Computed properties of K3RbSr4Bi4 (I4mm)

K3RbSr4Bi4 was built from RbSrBi (P4/nmm; itself a constructed crystal) by replacing 75% of the Rb by K in an ordered pattern.

Structure relaxed by HSE06 in our DFT code. Relaxed separately: r2SCAN (our DFT code) and the machine-learned potential MACE-MPA-0.

Computing times, on virtual CPUs of a shared AMD EPYC server
Method | k-points | One run
HSE06 (our DFT code) | 3×3×3 | 63 s on 4 CPUs
r2SCAN (our DFT code) | 3×3×3 | 77 s on 1 CPU
DD-RSH-CAM (our DFT code) | 2×2×2 | 64 s on 2 CPUs
MACE-MPA-0 | n/a | under 1 s on 1 CPU
One run is the wall time to compute the 12-atom cell from scratch, at fixed geometry with those k-points, plus any analysis of its bands, orbitals and charges, which differs between methods. One run of DD-RSH-CAM (our DFT code) leaves out the run for its permittivity.

Spin-orbit coupling is left out of the properties listed below, though the crystal holds Bi.

The crystal is tetragonal (I4mm). Its primitive cell in fractional coordinates:
a, b, c = 8.068, 8.068, 10.343 Å; α, β, γ = 112.95°, 112.95°, 90°
K 0.9375 0.9375 0.3751
K 0.4375 0.4375 0.3751
K 0.0628 0.5628 0.6257
Rb 0.5639 0.0639 0.6278
Sr 0.9999 0 0.9999
Sr 0.5 0.4999 0.9999
Sr 0.9999 0.4999 0.9999
Sr 0.5 0 0.9999
Bi 0.1446 0.1446 0.7892
Bi 0.6446 0.6446 0.7892
Bi 0.3533 0.8533 0.2066
Bi 0.8559 0.3559 0.2117

Property | HSE06 | r2SCAN | MACE-MPA-0
Band gap (eV) | 1.16 | 1.12 | n/a
Formation energy (eV/atom) | −0.778 | −0.851 | −0.653
Volume per atom (Å³) | 46.80 | 46.64 | 45.34
Bulk modulus (GPa) | n/a | n/a | 13
Harmonic-mean electron mass (m_e) | n/a | 0.188 | n/a
Shear modulus (GPa) | n/a | n/a | 6

In HSE06 the gap is indirect. PBEsol+D3(BJ) in the program VASP disagrees on the band gap, giving 0.60 eV. PBEsol in our DFT code disagrees on the band gap, giving 0.67 eV.

At 0 K, HSE06 finds no imaginary vibration at the zone centre, though PBEsol in our DFT code finds a vibration that is very soft or unstable.